Relaxed structures from a DFT study of gaseous TiCpF3; name: (cyclopentadienyl)trifluorotitanium

They can include metastable forms and fragments. An ion may have rearranged or come apart. Learned potentials proposed many of the starting structures.

The neutral form of TiCpF3 (5 C, 3 F, 5 H and 1 Ti atoms, singlet), relaxed in ωB97X-D3(BJ):
14
pbc="F F F"
Ti 0.119 -0.939 0.832
C -0.655 1.222 0.325
C -1.248 0.315 -0.591
C -0.214 -0.243 -1.386
C 1.016 0.298 -0.946
C 0.743 1.206 0.113
H -1.178 1.77 1.108
H -2.306 0.057 -0.642
H -0.34 -1.014 -2.146
H 2.006 0.024 -1.31
H 1.488 1.744 0.698
F -0.888 -0.764 2.281
F 1.766 -1.137 1.46
F -0.308 -2.542 0.205

The cation of TiCpF3 (5 C, 3 F, 5 H and 1 Ti atoms, charge +1, doublet), relaxed in ωB97X-D3(BJ):
14
pbc="F F F"
Ti 0.115 -1.046 0.96
C -0.696 1.168 0.357
C -1.234 0.314 -0.637
C -0.12 -0.266 -1.409
C 1.046 0.291 -0.945
C 0.697 1.233 0.137
H -1.262 1.734 1.097
H -2.294 0.104 -0.804
H -0.231 -0.999 -2.21
H 2.06 0.094 -1.299
H 1.409 1.863 0.677
F -0.656 -0.729 2.475
F 1.792 -1.295 1.289
F -0.626 -2.466 0.312

The anion of TiCpF3 (5 C, 3 F, 5 H and 1 Ti atoms, charge -1, doublet), relaxed in ωB97X-D3(BJ):
14
pbc="F F F"
Ti 0.11 -1.044 0.847
C -0.617 1.329 0.305
C -1.245 0.399 -0.568
C -0.24 -0.21 -1.363
C 1.009 0.324 -0.957
C 0.771 1.283 0.067
H -1.119 1.91 1.08
H -2.31 0.163 -0.588
H -0.395 -0.99 -2.11
H 1.988 0.019 -1.328
H 1.539 1.827 0.618
F -1.238 -0.968 2.133
F 1.858 -1.175 1.482
F -0.114 -2.867 0.382
